Relaxed surfaces of Ti4B7Zn2Cd2 (P-3m1)

Miller indices refer to the conventional cell with roughly a = 3.0 Å, c = 43.8 Å. A slab's termination, or an adsorbate's site, needn't be the most stable one. Unless it was free, the lattice is the bulk crystal's, which may come from another functional.

A (01-13) slab (70 B, 20 Cd, 40 Ti and 20 Zn atoms), relaxed in r2SCAN with the first 60 atoms held:
150
Lattice="3.0213 0 0 -1.5106 43.8953 0 0 0 28.2538" pbc="T T F"
B 1.511 3.328 11.746
Cd 0 18.013 11.737
B 0 37.394 11.76
Ti 1.511 42.307 11.753
B 0 6.66 12.027
Ti 1.511 11.517 12.031
Cd 1.511 20.74 12.127
B 1.511 0.156 12.323
B 0 34.214 12.338
Ti 1.511 39.141 12.329
Zn 0 13.819 12.499
Zn 1.511 28.452 12.499
B 0 3.485 12.604
Ti 1.511 8.407 12.596
Ti 1.511 35.957 12.908
B 0 40.878 12.899
Zn 1.511 15.911 13.005
Zn 0 30.544 13.005
B 0 0.312 13.181
Ti 1.511 5.222 13.175
B 0 10.149 13.166
Cd 1.511 23.623 13.376
Ti 1.511 32.846 13.473
B 0 37.703 13.477
B 0 6.969 13.744
Ti 1.511 2.056 13.75
Cd 0 26.35 13.767
B 1.511 41.036 13.757
B 1.511 10.318 14.022
B 0 34.513 14.056
B 0 3.795 14.321
Cd 1.511 18.481 14.311
B 1.511 37.862 14.334
Ti 0 42.775 14.328
B 1.511 7.128 14.601
Ti 0 11.985 14.605
Cd 0 21.208 14.702
B 0 0.623 14.897
B 1.511 34.682 14.912
Ti 0 39.609 14.903
Zn 1.511 14.287 15.073
Zn 0 28.92 15.073
B 1.511 3.953 15.179
Ti 0 8.875 15.17
Ti 0 36.424 15.482
B 1.511 41.346 15.474
Zn 0 16.379 15.579
Zn 1.511 31.012 15.579
Ti 0 5.69 15.749
B 1.511 10.617 15.74
B 1.511 0.78 15.755
Cd 0 24.091 15.951
Ti 0 33.314 16.047
B 1.511 38.171 16.051
Ti 0 2.524 16.325
B 1.511 7.437 16.318
Cd 1.511 26.818 16.342
B 0 41.504 16.332
B 0 10.786 16.596
B 1.511 34.981 16.631
Ti 1.511 7.542 7.579
Cd 0 25.273 7.898
B 0 40.029 7.996
Ti 1.511 4.333 8.139
B 0 9.129 8.068
Cd 1.511 22.68 8.072
Zn 1.511 27.599 8.209
Zn 0 29.734 8.229
Ti 1.511 32.015 8.338
Cd 0 20.13 8.389
B 1.511 40.18 8.512
B 0 6.035 8.568
B 0 36.821 8.573
Ti 1.511 1.172 8.717
B 1.511 9.438 8.783
B 0 33.459 8.94
B 0 2.871 9.132
Cd 1.51 17.661 9.145
B 1.51 36.879 9.109
Ti 0 41.895 9.232
B 1.511 6.212 9.445
Ti 0 11.045 9.508
B 1.511 33.738 9.725
B 1.511 43.63 9.715
Ti 0 38.703 9.77
B 1.511 3.029 10.013
Zn 1.51 13.411 10.002
Ti 0 7.924 10.052
Zn -0.001 15.506 10.346
Ti 0 35.452 10.349
B 1.511 40.442 10.301
Zn 0 27.929 10.374
Zn 1.511 30.119 10.5
Ti 0 4.763 10.594
B 1.511 9.687 10.582
B 0 43.756 10.589
Cd 0 22.962 10.718
Ti 0 32.367 10.912
B 1.511 37.221 10.883
Cd 1.511 25.625 10.956
Ti 0 1.596 11.172
B 1.511 6.497 11.183
B 0 40.585 11.167
B 0 9.847 11.444
B 1.511 34.031 11.477
B 1.511 4.254 16.911
B 0 38.325 16.892
Ti 1.511 43.215 16.908
Cd 0 19.205 17.122
B 0 7.613 17.194
Ti 1.511 12.461 17.163
Cd 1.511 21.868 17.36
B 1.511 1.061 17.488
B 0 35.136 17.493
Ti 1.511 40.055 17.48
Zn 0 14.709 17.574
Ti 1.511 9.382 17.723
Zn 1.511 16.901 17.704
Zn 1.511 29.319 17.733
B 0 4.411 17.779
Ti 1.511 36.894 18.021
Zn 0 31.411 18.069
B 0 41.779 18.068
Ti 1.511 6.149 18.291
B 0 11.091 18.349
B 0 1.2 18.356
Ti 1.511 33.775 18.563
B 0 38.602 18.63
Ti 1.511 2.942 18.895
Cd 0 27.165 18.934
B 1.511 41.911 18.942
B 0 7.957 18.966
B 1.511 11.368 19.135
B 0 35.379 19.292
Ti 0 43.635 19.421
B 1.511 8.028 19.499
B 1.511 38.769 19.506
B 0 4.731 19.554
Ti 0 12.813 19.736
Cd 1.511 24.696 19.688
Zn 1.511 15.094 19.845
Zn 0 17.229 19.869
Ti 0 40.461 19.928
Cd 0 22.146 20.006
B 1.511 35.682 20.006
B 0 1.458 20.145
B 1.511 4.829 20.094
Cd 1.511 19.554 20.181
Ti 0 37.271 20.495
B 1.511 1.597 20.661

A (01-14) slab (70 B, 20 Cd, 40 Ti and 20 Zn atoms), relaxed in r2SCAN with the first 57 atoms held:
150
Lattice="3.0213 0 0 0 44.4378 0 0 0 27.9992" pbc="T T F"
Zn 1.511 14.472 11.557
Ti 1.511 43.485 11.705
Zn 0 16.59 11.941
Cd 0 24.31 11.865
B 1.511 35.221 11.913
Ti 0 9.074 11.968
B 0 38.581 11.997
Cd 1.511 27.055 12.097
B 0 0.821 12.173
B 1.511 4.161 12.261
B 1.511 10.846 12.436
Ti 1.511 40.358 12.463
Ti 0 5.929 12.73
B 0 35.44 12.758
B 0 42.125 12.932
B 1.511 1.027 13.02
Cd 0 19.231 13.096
B 1.511 7.706 13.197
Ti 1.511 37.212 13.226
B 0 11.065 13.28
Cd 1.511 21.976 13.328
Zn 1.511 29.697 13.252
Ti 0 2.801 13.488
Zn 0 31.814 13.636
B 0 38.989 13.693
Ti 1.511 12.763 13.766
B 1.511 42.332 13.78
B 1.511 4.571 13.957
B 0 7.914 14.044
Ti 1.511 34.139 13.97
Zn 0 15.089 14.1
Ti 0 44.102 14.248
Cd 1.511 24.927 14.408
Ti 1.511 9.691 14.511
Zn 1.511 17.206 14.484
B 0 35.837 14.456
B 1.511 39.197 14.539
Cd 0 27.671 14.64
B 1.511 1.437 14.716
B 0 4.777 14.804
B 0 11.463 14.979
Ti 0 40.974 15.006
Ti 1.511 6.545 15.273
B 1.511 36.056 15.301
B 1.511 42.742 15.475
B 0 1.644 15.563
Cd 1.511 19.848 15.639
B 0 8.322 15.74
B 1.511 11.682 15.823
Zn 0 30.313 15.795
Ti 0 37.828 15.769
Cd 0 22.592 15.871
Ti 1.511 3.417 16.031
Zn 1.511 32.43 16.179
B 1.511 39.605 16.235
Ti 0 13.38 16.309
B 0 42.948 16.323
B 1.511 9.851 7.625
Ti 0 4.764 7.767
Cd 1.511 20.76 7.823
Cd 0 18.134 8.018
B 0 9.951 8.113
B 0 40.992 8.089
B 1.511 6.365 8.153
Ti 1.511 36.078 8.253
Ti 0 1.625 8.523
B 0 37.68 8.646
B 1.511 41.128 8.597
Ti 1.511 11.725 8.826
B 1.511 3.343 8.852
B 0 6.683 8.888
Zn 0 30.738 8.88
Ti 1.511 32.982 8.945
Cd 0 26.257 8.98
Zn 1.511 28.596 8.982
Cd 1.511 23.659 9.076
Zn 0 14.058 9.16
Ti 0 42.918 9.216
B 0 34.668 9.321
Ti 1.511 8.452 9.401
B 1.511 37.973 9.396
Zn 1.511 16.156 9.458
B 1.511 0.235 9.597
B 0 3.557 9.712
B 0 10.262 9.874
Ti 0 39.718 9.911
Ti 1.511 5.301 10.22
B 1.511 34.874 10.189
B 1.511 41.515 10.361
B 0 0.425 10.459
Cd 0 21.42 10.525
B 0 7.091 10.637
Cd 1.511 18.756 10.612
B 1.511 10.448 10.74
Ti 0 36.597 10.714
Ti 1.511 2.191 10.942
Zn 0 29.144 11.094
B 1.511 38.373 11.145
Ti 0 12.147 11.241
Zn 1.511 31.288 11.203
B 0 41.72 11.218
B 0 3.954 11.429
Ti 0 33.549 11.356
B 1.511 7.304 11.482
B 0 5.193 16.52
Zn 1.511 15.639 16.543
Ti 0 34.752 16.491
B 1.511 8.539 16.589
Zn 0 17.776 16.651
Ti 1.511 0.254 16.797
Ti 0 10.325 17.016
B 1.511 36.45 16.994
Cd 1.511 28.151 17.125
B 0 39.806 17.088
Cd 0 25.491 17.204
B 0 2.028 17.277
B 1.511 5.414 17.377
B 1.511 12.059 17.526
Ti 1.511 41.586 17.513
Ti 0 7.211 17.806
B 0 36.636 17.859
B 0 43.323 18.033
B 1.511 2.226 18.133
B 1.511 8.948 18.337
Zn 1.511 30.75 18.278
Ti 1.511 38.443 18.323
B 0 12.274 18.386
Ti 0 3.993 18.567
Zn 0 32.845 18.579
Cd 1.511 23.259 18.66
Ti 1.511 13.952 18.761
Zn 1.511 18.329 18.768
Cd 0 20.664 18.757
B 0 40.202 18.837
Zn 0 16.193 18.873
Ti 1.511 35.177 18.909
B 1.511 43.514 18.892
B 1.511 5.852 19.129
B 0 9.252 19.082
Ti 0 0.823 19.279
Ti 1.511 10.856 19.464
B 0 36.949 19.619
B 1.511 40.512 19.579
B 0 5.946 19.661
Cd 0 28.772 19.721
B 1.511 2.585 19.903
Cd 1.511 26.147 19.915
Ti 0 42.104 19.966
B 1.511 37.057 20.106
B 0 2.752 20.411

A (10-12) slab (56 B, 16 Cd, 32 Ti and 16 Zn atoms), relaxed in r2SCAN with the first 54 atoms held:
120
Lattice="3.0213 0 0 0 43.5036 0 0 0 27.8058" pbc="T T F"
B 1.511 5.881 11.589
Zn 0 12.895 11.561
Zn 0 29.35 11.798
B 1.511 36.364 11.769
Ti 0 0.973 11.873
B 1.511 9.1 11.98
Cd 0 17.127 12.074
B 0 33.054 12.246
B 1.511 39.568 12.157
Ti 0 4.168 12.26
B 1.511 42.769 12.545
Ti 0 7.381 12.65
B 0 36.262 12.635
Zn 1.511 14.743 12.663
Cd 0 22.315 12.702
B 1.511 2.466 12.933
Ti 1.511 31.41 12.926
Ti 0 10.52 13.03
B 0 39.464 13.023
B 1.511 5.668 13.321
Cd 1.511 19.615 13.254
Zn 0 27.187 13.293
Ti 1.511 34.549 13.306
B 0 42.665 13.411
B 1.511 8.876 13.71
Ti 1.511 37.762 13.695
B 0 2.362 13.799
Cd 1.511 24.803 13.882
B 0 32.83 13.976
Ti 1.511 40.957 14.083
B 0 5.566 14.187
Zn 1.511 12.58 14.158
Zn 1.511 29.035 14.395
B 0 36.049 14.366
Ti 1.511 0.658 14.471
B 0 8.785 14.577
Cd 1.511 16.812 14.671
B 1.511 32.739 14.844
B 0 39.253 14.755
Ti 1.511 3.853 14.858
B 0 42.454 15.142
Ti 1.511 7.066 15.247
B 1.511 35.947 15.233
Zn 0 14.428 15.261
Cd 1.511 22 15.3
B 0 2.151 15.53
Ti 0 31.096 15.523
Ti 1.511 10.205 15.628
B 1.511 39.149 15.621
B 0 5.353 15.918
Cd 0 19.301 15.851
Zn 1.511 26.872 15.89
Ti 0 34.234 15.904
B 1.511 42.35 16.008
B 1.511 43.356 7.618
B 0 43.285 8.128
Cd 1.511 25.283 8.307
B 1.511 9.476 8.798
Zn 0 27.593 8.936
Ti 1.511 41.528 8.957
Ti 1.511 1.267 9.337
B 0 9.411 9.317
B 0 36.629 9.44
Zn 1.511 29.616 9.526
B 0 39.965 9.606
Ti 1.511 4.475 9.803
Cd 1.511 22.418 9.856
B 0 43.064 9.931
B 1.511 36.539 9.961
Ti 1.511 7.692 10.115
B 0 2.809 10.302
Ti 0 31.698 10.424
B 1.511 39.767 10.367
Ti 1.511 10.854 10.485
Cd 0 19.872 10.497
B 0 5.963 10.702
Ti 0 34.832 10.79
B 1.511 42.973 10.809
B 0 9.198 11.106
Cd 0 24.849 11.055
Zn 1.511 27.246 11.112
Ti 0 38.104 11.095
B 1.511 2.684 11.178
B 1.511 33.138 11.366
Ti 0 41.282 11.525
B 0 8.567 16.314
Ti 0 37.437 16.258
B 1.511 2.027 16.408
Zn 0 12.285 16.637
B 1.511 32.529 16.578
Ti 0 40.613 16.618
Cd 0 24.528 16.689
B 1.511 5.268 16.801
Zn 0 28.691 16.884
Ti 0 0.327 16.99
B 1.511 35.757 16.986
B 1.511 8.487 17.19
Zn 1.511 14.385 17.427
B 1.511 39.005 17.421
Ti 0 3.542 17.454
Cd 0 16.783 17.507
B 0 32.414 17.451
Ti 0 6.791 17.77
B 0 35.66 17.862
Cd 0 21.758 18.046
Ti 1.511 30.744 18.039
Ti 0 9.946 18.114
B 1.511 1.748 18.196
B 0 38.748 18.168
Ti 1.511 33.931 18.446
B 1.511 5.115 18.605
B 0 1.737 18.732
Cd 1.511 19.215 18.711
Ti 1.511 37.213 18.752
Zn 1.511 12.037 18.939
B 0 4.997 19.127
B 0 32.187 19.229
Zn 0 14.042 19.594
B 1.511 32.123 19.74
Cd 1.511 16.345 20.251

A (10-13) slab (70 B, 20 Cd, 40 Ti and 20 Zn atoms), relaxed in r2SCAN with the first 84 atoms held:
150
Lattice="3.0213 0 0 1.5106 43.8953 0 0 0 30.116" pbc="T T F"
B 1.511 32.797 11.608
Ti 3.021 37.737 11.62
B 1.511 42.648 11.626
Zn 1.511 14.352 11.801
Zn 3.021 28.984 11.802
B 1.511 5.253 11.921
Ti 3.021 10.114 11.918
B 3.021 1.925 12.202
B 1.511 35.988 12.188
Ti 3.021 40.903 12.195
Cd 3.021 21.907 12.288
B 1.511 8.433 12.499
B 3.021 32.655 12.469
Cd 1.511 19.18 12.679
Ti 1.511 0.184 12.772
B 3.021 5.1 12.779
B 1.511 39.163 12.765
Ti 1.511 30.974 13.05
B 3.021 35.834 13.047
Zn 1.511 12.104 13.166
Zn 3.021 26.736 13.166
Ti 1.511 3.351 13.348
B 1.511 42.335 13.342
B 3.021 8.291 13.359
Cd 1.511 24.322 13.614
Ti 1.511 34.085 13.615
B 3.021 39.008 13.623
B 3.021 1.612 13.918
Ti 1.511 6.535 13.927
Cd 1.511 16.298 13.928
B 3.021 32.329 14.182
Ti 1.511 37.269 14.194
B 3.021 42.18 14.2
Zn 3.021 13.884 14.376
Zn 1.511 28.516 14.376
B 3.021 4.786 14.495
Ti 1.511 9.646 14.492
B 1.511 1.457 14.777
B 3.021 35.52 14.762
Ti 1.511 40.436 14.769
Cd 1.511 21.44 14.863
B 1.511 32.187 15.043
B 3.021 7.965 15.073
Cd 3.021 18.713 15.253
B 3.021 38.695 15.339
Ti 1.511 43.612 15.347
B 1.511 4.632 15.354
Ti 3.021 30.506 15.624
B 1.511 35.367 15.621
Zn 3.021 11.636 15.74
Zn 1.511 26.268 15.74
Ti 3.021 2.883 15.922
B 1.511 7.823 15.934
B 3.021 41.867 15.916
Cd 3.021 23.854 16.188
Ti 3.021 33.617 16.189
B 1.511 38.54 16.198
B 1.511 1.144 16.493
Ti 3.021 6.067 16.501
Cd 3.021 15.83 16.502
B 1.511 31.861 16.757
Ti 3.021 36.801 16.768
B 1.511 41.712 16.774
Zn 1.511 13.416 16.95
Zn 3.021 28.048 16.95
B 1.511 4.318 17.069
Ti 3.021 9.178 17.066
B 1.511 35.052 17.337
Ti 3.021 39.968 17.344
B 3.021 0.989 17.351
Cd 3.021 20.972 17.437
B 1.511 7.497 17.647
B 3.021 31.719 17.617
Cd 1.511 18.245 17.828
B 3.021 4.164 17.928
B 1.511 38.227 17.914
Ti 3.021 43.144 17.921
Ti 1.511 30.038 18.198
B 3.021 34.899 18.195
Zn 1.511 11.168 18.314
Zn 3.021 25.801 18.315
Ti 1.511 2.415 18.496
B 3.021 7.355 18.508
B 1.511 41.399 18.49
B 1.51 9.326 7.645
Cd 1.51 25.104 8.095
B 3.021 9.235 8.151
Ti 1.511 4.192 8.331
B 3.021 2.617 8.815
Ti 1.511 7.447 8.838
Zn 3.021 27.38 8.801
B 3.021 5.687 9.31
Ti 1.511 10.61 9.421
Cd 1.511 22.198 9.436
Zn 1.511 29.378 9.538
B 1.511 2.326 9.552
Ti 1.511 41.308 9.756
B 3.021 8.908 9.914
B 3.021 36.374 9.874
Cd 3.021 19.611 9.95
B 1.511 5.542 10.181
B 3.021 39.722 10.216
Ti 3.021 0.668 10.252
B 1.511 36.265 10.392
Ti 3.021 31.408 10.573
Zn 3.021 12.602 10.652
B 3.021 42.798 10.744
Ti 3.021 3.822 10.801
B 1.511 8.741 10.78
Cd 3.021 24.551 10.832
Zn 1.511 26.945 10.971
B 1.511 39.461 10.988
Cd 3.021 16.762 11.137
Ti 3.021 34.515 11.122
B 1.511 2.075 11.34
Ti 3.021 6.99 11.347
Ti 1.511 33.155 18.768
B 3.021 38.061 18.776
Ti 1.51 5.635 18.993
Cd 1.511 23.39 18.975
B 3.021 0.708 19.126
Zn 3.021 13.207 19.145
Cd 1.511 15.6 19.283
B 3.021 31.405 19.336
Ti 1.511 36.313 19.308
B 3.021 41.263 19.379
Ti 1.511 8.744 19.543
Zn 1.511 27.548 19.459
B 3.021 3.888 19.723
B 1.511 0.464 19.89
B 3.021 34.592 19.932
Ti 1.511 39.468 19.916
B 1.511 3.768 20.242
Cd 1.511 20.541 20.161
B 1.511 31.238 20.202
Ti 1.511 42.774 20.423
B 3.021 37.752 20.54
Zn 3.021 10.775 20.579
Cd 3.021 17.955 20.671
Ti 3.021 29.536 20.693
B 1.511 34.453 20.802
B 3.021 40.982 21.174
Zn 1.511 12.773 21.314
Ti 3.021 32.693 21.279
B 1.511 37.498 21.309
B 1.511 40.847 21.669
Ti 3.021 35.93 21.789
Cd 3.021 15.049 22.016
B 1.511 30.909 21.965
B 3.021 30.815 22.472

A (10-11) slab (56 B, 16 Cd, 32 Ti and 16 Zn atoms), relaxed in r2SCAN with the first 56 atoms held:
120
Lattice="3.0213 0 0 1.5106 43.2669 0 0 0 27.8775" pbc="T T F"
B 1.511 39.627 11.567
Zn 1.511 13.018 11.703
B 1.511 42.845 11.762
B 3.021 2.797 11.957
Cd 1.511 17.273 11.961
Ti 3.021 31.582 11.954
Ti 3.021 34.738 12.145
B 3.021 6.018 12.152
B 3.021 9.255 12.349
Cd 1.511 22.489 12.277
Ti 3.021 37.969 12.341
Ti 3.021 41.181 12.535
Zn 1.511 27.388 12.573
Ti 1.511 1.136 12.73
Zn 3.021 14.929 12.692
Ti 1.511 4.349 12.925
B 1.511 33.062 12.917
Cd 3.021 19.828 12.989
Ti 1.511 7.579 13.121
B 1.511 36.299 13.113
Ti 1.511 10.735 13.312
Cd 3.021 25.045 13.305
B 1.511 39.521 13.308
B 1.511 42.739 13.503
Zn 3.021 29.3 13.563
B 3.021 2.69 13.698
B 3.021 33.024 13.789
B 3.021 5.91 13.893
B 3.021 36.249 13.984
B 3.021 9.136 14.089
B 3.021 39.469 14.179
Zn 3.021 12.86 14.315
B 3.021 42.687 14.374
B 1.511 2.639 14.569
Cd 3.021 17.115 14.572
Ti 1.511 31.424 14.565
B 1.511 5.86 14.764
Ti 1.511 34.58 14.757
Cd 3.021 22.331 14.888
B 1.511 9.097 14.96
Ti 1.511 37.811 14.952
Ti 1.511 41.023 15.147
Zn 3.021 27.23 15.185
Ti 3.021 0.978 15.342
Zn 1.511 14.771 15.304
Ti 3.021 4.19 15.537
B 3.021 32.904 15.529
Cd 1.511 19.67 15.601
Ti 3.021 7.421 15.733
B 3.021 36.141 15.725
Ti 3.021 10.577 15.924
Cd 1.511 24.886 15.917
B 3.021 39.362 15.92
B 3.021 42.581 16.115
Zn 1.511 29.141 16.175
B 1.511 2.532 16.31
Cd 3.021 25.173 7.714
B 1.511 36.573 8.141
Zn 1.511 27.506 8.228
B 1.511 39.844 8.344
B 3.021 36.483 8.668
B 3.021 2.994 8.751
Zn 3.021 29.551 8.757
B 3.021 39.87 8.881
B 3.021 9.443 9.155
B 1.511 2.961 9.275
Cd 3.021 22.42 9.405
Ti 1.511 31.689 9.456
Ti 1.511 34.857 9.602
B 1.511 9.41 9.672
Ti 1.511 38.122 9.73
Ti 1.511 41.357 10.002
Ti 3.021 1.297 10.19
Cd 1.511 19.925 10.229
B 3.021 33.202 10.29
Ti 3.021 4.5 10.38
Zn 3.021 27.308 10.41
Cd 1.511 24.908 10.487
B 3.021 36.435 10.477
Ti 3.021 7.738 10.581
B 3.021 39.698 10.684
Ti 3.021 10.922 10.757
B 3.021 42.904 10.886
B 1.511 2.851 11.077
Zn 1.511 29.447 11.076
B 1.511 33.176 11.168
B 1.511 6.068 11.272
B 1.511 36.395 11.354
B 1.511 9.303 11.47
B 1.511 32.86 16.407
B 1.511 5.754 16.513
B 1.511 36.114 16.616
B 1.511 8.977 16.716
Zn 1.511 12.71 16.803
B 1.511 39.289 16.81
B 1.511 42.526 16.993
Ti 3.021 31.241 17.125
B 3.021 2.478 17.193
Ti 3.021 34.423 17.306
B 3.021 5.7 17.39
Cd 1.511 17.249 17.389
Ti 3.021 37.658 17.416
Zn 3.021 14.849 17.467
B 3.021 8.948 17.596
Cd 1.511 22.236 17.65
Ti 3.021 40.877 17.697
Ti 1.511 0.811 17.886
Ti 1.511 4.046 18.084
B 1.511 32.754 18.205
Ti 1.511 7.265 18.279
Ti 1.511 10.467 18.424
Cd 3.021 19.738 18.471
B 3.021 32.72 18.725
B 1.511 42.415 18.796
Zn 3.021 12.606 19.122
B 3.021 5.592 19.193
B 3.021 42.384 19.324
Zn 1.511 14.652 19.65
B 1.511 5.557 19.714
Cd 3.021 16.986 20.162

A (10-14) slab (70 B, 20 Cd, 40 Ti and 20 Zn atoms), relaxed in r2SCAN with the first 100 atoms held:
150
Lattice="3.0213 0 0 0 44.4378 0 0 0 31.3307" pbc="T T F"
Zn 1.511 26.821 11.619
B 1.511 4.83 11.675
Ti 0 31.058 11.749
B 0 1.491 11.763
Cd 0 16.356 11.776
Cd 0 24.385 11.926
B 0 39.25 11.939
Ti 0 9.682 11.953
B 1.511 35.911 12.027
Zn 1.511 13.92 12.083
Ti 1.511 44.158 12.231
B 1.511 7.971 12.436
B 0 4.627 12.523
Ti 0 34.131 12.494
B 0 42.383 12.699
B 1.511 39.045 12.787
Zn 0 28.528 12.93
Ti 1.511 2.848 12.989
Cd 0 21.435 13.006
B 1.511 32.345 12.958
Cd 1.511 18.69 13.239
B 0 7.779 13.287
Zn 1.511 11.597 13.314
Ti 0 37.277 13.256
B 0 1.079 13.458
B 1.511 42.179 13.546
B 1.511 35.497 13.722
Ti 1.511 5.993 13.751
B 0 32.153 13.809
Ti 0 40.404 14.014
B 0 4.214 14.218
Zn 0 26.205 14.162
B 1.511 0.875 14.306
Cd 1.511 15.739 14.318
Ti 1.511 30.442 14.292
Ti 1.511 9.066 14.496
Cd 1.511 23.768 14.469
B 1.511 38.633 14.482
Zn 0 13.303 14.626
B 0 35.294 14.57
Ti 0 43.542 14.774
B 0 7.354 14.979
Ti 1.511 33.515 15.036
B 1.511 4.011 15.066
B 1.511 41.767 15.241
B 0 38.429 15.33
Ti 0 2.231 15.532
Cd 1.511 20.818 15.549
Zn 1.511 27.911 15.473
B 0 31.729 15.501
B 1.511 7.163 15.83
Cd 0 18.073 15.781
Ti 1.511 36.66 15.799
Zn 0 10.98 15.857
B 1.511 0.462 16.001
B 0 41.562 16.089
Ti 0 5.377 16.294
B 0 34.881 16.265
B 1.511 31.537 16.352
Ti 1.511 39.788 16.557
Zn 1.511 25.588 16.705
B 0 0.258 16.849
B 1.511 3.597 16.76
Ti 0 29.826 16.835
Cd 0 15.123 16.861
Ti 0 8.45 17.039
Cd 0 23.152 17.012
B 0 38.017 17.025
B 1.511 34.678 17.113
Zn 1.511 12.687 17.168
Ti 1.511 42.925 17.317
B 1.511 6.738 17.522
B 0 3.395 17.609
Ti 0 32.899 17.579
B 0 41.151 17.784
B 1.511 37.813 17.873
Zn 0 27.295 18.016
B 1.511 31.113 18.044
Ti 1.511 1.615 18.075
Cd 0 20.202 18.092
Cd 1.511 17.457 18.324
Ti 0 36.044 18.342
B 0 6.546 18.372
Zn 1.511 10.364 18.4
B 0 44.284 18.544
B 1.511 40.946 18.632
Ti 1.511 4.761 18.837
B 1.511 34.265 18.808
B 0 30.921 18.895
Ti 0 39.172 19.1
Zn 0 24.972 19.248
B 0 2.981 19.303
Cd 1.511 14.507 19.404
Ti 1.511 29.21 19.378
B 1.511 44.08 19.392
Ti 1.511 7.833 19.582
Cd 1.511 22.536 19.555
B 1.511 37.401 19.568
Zn 0 12.071 19.711
B 0 34.062 19.656
B 1.511 9.145 7.645
Ti 1.511 3.978 8.025
B 0 9.025 8.143
B 0 2.394 8.416
Ti 1.511 7.196 8.726
B 1.511 2.044 9.129
B 0 5.415 9.095
Cd 1.511 24.898 9.112
Ti 1.511 10.324 9.495
Zn 0 27.26 9.493
Ti 0 0.303 9.739
B 0 8.593 9.884
B 1.511 5.218 9.955
B 1.511 43.101 10.189
Cd 1.511 22.057 10.281
Ti 0 3.467 10.476
Cd 0 19.382 10.54
Zn 1.511 29.192 10.465
B 1.511 8.376 10.738
Zn 0 12.245 10.831
B 1.511 1.671 10.895
B 0 42.734 10.898
Ti 0 6.597 11.204
B 0 36.084 11.456
Ti 1.511 40.967 11.527
Ti 0 42.362 19.803
B 1.511 2.808 19.874
Ti 1.511 32.295 20.127
B 0 37.221 20.436
B 1.511 40.595 20.432
Zn 1.511 26.647 20.499
B 0 30.515 20.592
Cd 1.511 19.51 20.791
Zn 0 9.699 20.865
Ti 1.511 35.424 20.855
Cd 0 16.834 21.05
B 0 40.228 21.141
B 1.511 30.298 21.447
B 0 33.674 21.376
Ti 1.511 38.589 21.592
Zn 1.511 11.632 21.838
Ti 0 28.567 21.836
Cd 0 13.993 22.219
B 1.511 33.476 22.236
B 0 36.848 22.201
Ti 0 31.696 22.605
B 1.511 36.498 22.915
B 1.511 29.867 23.187
Ti 0 34.913 23.306
B 0 29.747 23.686

A (01-12) slab (56 B, 16 Cd, 32 Ti and 16 Zn atoms), relaxed in r2SCAN with the first 52 atoms held:
120
Lattice="3.0213 0 0 0 43.5036 0 0 0 26.7324" pbc="T T F"
Zn 0 15.477 11.173
B 1.511 36.996 11.201
B 1.511 6.507 11.381
Zn 0 28.026 11.41
Ti 0 41.901 11.485
B 1.511 33.788 11.59
B 1.511 3.305 11.769
B 0 9.834 11.857
Ti 0 38.706 11.873
Cd 0 23.154 12
Zn 1.511 30.084 12.039
B 1.511 0.105 12.157
B 0 6.615 12.247
Ti 0 35.493 12.262
Ti 1.511 11.464 12.538
B 1.511 40.407 12.545
B 0 3.411 12.635
Cd 0 17.966 12.629
Cd 1.511 25.853 12.551
Ti 0 32.355 12.642
Ti 1.511 8.325 12.918
B 1.511 37.203 12.933
B 0 0.21 13.023
Zn 0 13.734 13.141
Cd 1.511 20.665 13.18
Ti 1.511 5.112 13.307
B 1.511 33.984 13.323
B 0 40.513 13.411
B 0 10.03 13.59
Ti 1.511 1.917 13.695
Zn 1.511 15.792 13.77
B 0 37.311 13.799
B 0 6.822 13.979
Zn 1.511 28.341 14.007
Ti 1.511 42.216 14.083
B 0 34.103 14.187
B 0 3.62 14.367
B 1.511 10.149 14.454
Ti 1.511 39.021 14.47
Cd 1.511 23.469 14.597
Zn 0 30.399 14.636
B 0 0.419 14.755
B 1.511 6.93 14.844
Ti 1.511 35.808 14.859
Ti 0 11.778 15.135
Cd 0 26.167 15.149
B 0 40.722 15.142
B 1.511 3.726 15.233
Cd 1.511 18.281 15.226
Ti 1.511 32.669 15.24
Ti 0 8.64 15.516
B 0 37.518 15.531
B 1.511 39.837 7.596
Ti 1.511 7.766 7.861
B 1.511 36.583 7.998
B 0 39.961 8.119
Ti 1.511 4.518 8.231
B 0 9.317 8.441
B 0 36.592 8.534
Ti 1.511 1.33 8.622
B 0 6.195 8.752
Ti 1.511 41.63 8.941
B 0 3.001 9.135
B 1.511 9.589 9.172
Zn 1.511 27.776 9.264
Ti 1.511 38.394 9.274
Cd 1.511 22.781 9.409
Cd 0 25.423 9.419
Zn 0 29.896 9.48
B 0 43.336 9.528
B 1.511 6.325 9.636
Cd 0 20.207 9.742
Ti 1.511 35.166 9.746
B 0 40.12 9.922
B 1.511 3.11 10.024
Ti 0 11.14 10.001
Cd 1.511 17.63 10.016
Ti 1.511 32.058 10.131
B 0 36.873 10.323
Ti 0 7.996 10.352
B 1.511 43.411 10.409
Zn 1.511 13.464 10.638
Ti 0 4.808 10.706
B 0 33.663 10.721
B 1.511 40.209 10.794
B 1.511 9.721 10.988
Ti 0 1.608 11.097
B 1.511 0.497 15.635
Zn 1.511 13.966 15.663
Cd 0 21.004 15.763
Ti 0 5.418 15.873
B 0 34.309 15.92
Zn 0 16.082 15.974
B 1.511 40.797 16.027
B 1.511 10.333 16.223
Ti 0 2.198 16.281
B 1.511 37.644 16.415
B 1.511 7.166 16.65
Ti 0 42.486 16.613
Zn 0 28.558 16.713
B 1.511 34.405 16.791
Ti 0 39.31 16.921
B 1.511 3.93 17.032
B 0 10.556 17.022
Zn 1.511 30.614 17.076
B 0 7.19 17.198
B 1.511 0.644 17.437
Ti 0 36.098 17.402
B 0 4.004 17.583
Ti 1.511 11.952 17.727
Cd 1.511 26.373 17.768
Ti 0 32.91 17.751
B 0 0.754 17.963
Zn 0 14.207 18.012
Zn 1.511 16.315 18.163
Cd 0 23.832 18.161
Cd 0 18.649 18.275
Cd 1.511 21.264 18.382
B 1.511 34.593 18.575
B 0 34.641 19.088
